Relaxed structures: AlP0.5625Sb0.4375/GaP0.5Sb0.5 on AlAs(001)

Each layer is strained to the substrate's lattice, and an alloy is one quasirandom cell.

Bulk AlP0.5625Sb0.4375, strained in its (001) plane (16 Al, 9 P and 7 Sb atoms), relaxed in r2SCAN+rVV10:
32
Lattice="8.0115 0 0 0 8.0115 0 0 0 11.6882" pbc="T T T"
Al 0.166 0.163 0.728
Al 3.812 0.001 0.899
Al 0.038 3.86 0.862
Al 3.994 3.989 1.024
Sb 6.049 0.028 2.251
P 1.928 0.05 2.294
P 6.07 3.939 2.281
P 1.96 3.962 2.277
Al 1.867 6.003 3.52
Al 1.982 2.018 3.663
Al 6.193 5.858 3.685
Al 6.013 2.115 3.827
P 0.059 2.023 5.071
P 3.93 2.031 5.058
P 0.092 5.984 5.075
Sb 3.968 5.997 5.08
Al 0.13 0.007 6.382
Al 0.15 3.996 6.409
Al 3.853 0.178 6.532
Al 3.834 3.843 6.561
P 1.941 0.054 7.941
P 1.938 3.953 7.948
Sb 6.047 0.067 7.952
Sb 6.045 3.949 7.957
Al 1.983 5.992 9.196
Al 1.865 2.025 9.365
Al 5.99 6.017 9.504
Al 6.203 2.005 9.681
P 0.123 2.046 11.006
Sb 3.947 2.03 10.987
Sb 0.079 5.987 10.994
Sb 3.894 5.968 11

Bulk GaP0.5Sb0.5, strained in its (001) plane (16 Ga, 8 P and 8 Sb atoms), relaxed in r2SCAN+rVV10:
32
Lattice="8.0115 0 0 0 8.0115 0 0 0 11.6893" pbc="T T T"
Ga 7.855 3.845 0.733
Ga 7.997 0.121 0.884
Ga 4.198 4.009 0.889
Ga 3.999 0.014 1.036
Sb 1.973 3.985 2.244
P 6.046 0.033 2.269
P 1.948 0.061 2.274
P 6.078 3.959 2.28
Ga 6.133 6.012 3.528
Ga 6.027 1.983 3.652
Ga 1.837 6.175 3.651
Ga 2 1.876 3.78
P 4.053 1.934 5.028
P 7.977 1.964 5.035
P 7.951 6.064 5.03
Sb 4.025 6.04 5.063
Ga 7.998 4.013 6.266
Ga 7.892 0.013 6.422
Ga 4.003 3.815 6.418
Ga 4.167 0.157 6.576
P 6.079 0.076 7.943
Sb 1.976 0.049 7.982
Sb 1.945 3.935 7.961
Sb 6.051 3.972 7.964
Ga 6.016 6.193 9.319
Ga 6.157 1.856 9.497
Ga 2.019 5.991 9.497
Ga 1.818 1.996 9.677
Sb 4.04 1.963 11.029
Sb 7.962 6.035 11.015
Sb 4.075 6.066 11.033
P 7.935 1.934 11.053

A superlattice of the two layers (24 Al, 24 Ga, 29 P and 19 Sb atoms), relaxed in r2SCAN:
96
Lattice="8.0115 0 0 0 8.0115 0 0 0 35.0815" pbc="T T T"
Al 0.082 0.031 0.623
Al 8.009 3.968 0.718
Al 3.883 0.131 0.767
Al 4.014 3.877 0.86
P 1.937 0.048 2.122
P 1.959 3.963 2.117
Sb 6.037 0.026 2.23
P 6.057 3.942 2.189
Al 1.901 6.005 3.402
Al 1.952 2.015 3.54
Al 6.156 5.841 3.631
Al 6.029 2.133 3.765
P 0.068 2.029 5.018
P 3.911 2.035 4.975
P 0.103 5.981 4.977
Sb 3.947 5.992 5.045
Al 0.128 -0.001 6.332
Al 0.151 4.008 6.364
Al 3.847 0.189 6.486
Al 3.823 3.831 6.521
P 1.937 0.055 7.912
Sb 6.044 0.067 7.93
P 1.932 3.953 7.923
Sb 6.041 3.951 7.939
Al 1.979 5.99 9.187
Al 1.859 2.028 9.358
Al 5.982 6.02 9.511
Al 6.2 2.004 9.685
P 0.128 2.048 11.023
Sb 3.933 2.028 11.01
Sb 0.083 5.986 11.011
Sb 3.877 5.965 11.019
Al 0.191 0.167 12.452
Al 0.045 3.858 12.596
Al 3.776 8.007 12.624
Al 3.973 3.989 12.757
Sb 6.043 0.031 13.924
P 6.062 3.936 14.004
P 1.923 0.049 14.088
P 1.952 3.958 14.073
Al 6.196 5.882 15.378
Al 1.827 5.998 15.358
Al 1.995 2.017 15.506
Al 5.997 2.087 15.536
P 8 2.007 16.839
Sb 4.015 6.007 16.821
P 4.006 2.009 16.886
P 0 5.998 16.883
Ga 7.999 0.043 18.239
Ga 7.946 3.966 18.193
Ga 4.121 3.893 18.323
Ga 4.015 0.113 18.358
P 6.047 0.037 19.651
P 1.963 0.06 19.663
P 6.072 3.961 19.666
Sb 1.985 3.985 19.782
Ga 6.105 6.014 20.949
Ga 6.061 1.985 21.076
Ga 1.879 6.209 21.121
Ga 1.982 1.84 21.244
P 4.067 1.919 22.483
P 7.975 1.953 22.525
P 7.949 6.073 22.468
Sb 4.044 6.046 22.563
Ga 7.999 4.023 23.755
Ga 7.889 0.001 23.92
Ga 4.007 3.797 23.906
Ga 4.176 0.164 24.08
Sb 1.979 0.043 25.507
P 6.082 0.074 25.465
Sb 1.949 3.932 25.479
Sb 6.052 3.971 25.481
Ga 6.018 6.198 26.862
Ga 6.158 1.849 27.039
Ga 2.031 5.984 27.05
Ga 1.82 1.992 27.225
P 7.932 1.921 28.619
Sb 4.049 1.951 28.607
Sb 7.961 6.045 28.582
Sb 4.089 6.078 28.609
Ga 7.836 3.839 29.989
Ga 8.006 0.122 30.194
Ga 4.236 4.011 30.153
Ga 3.999 0.014 30.352
Sb 1.978 3.98 31.452
P 6.054 0.041 31.618
P 1.951 0.061 31.628
P 6.09 3.96 31.601
Ga 6.168 6.013 32.899
Ga 1.833 6.099 32.941
Ga 6.018 1.995 33.033
Ga 2.011 1.957 33.083
P 0.004 2.015 34.395
P 4.01 2.018 34.43
Sb 4.005 5.992 34.374
P 8.005 6.001 34.425
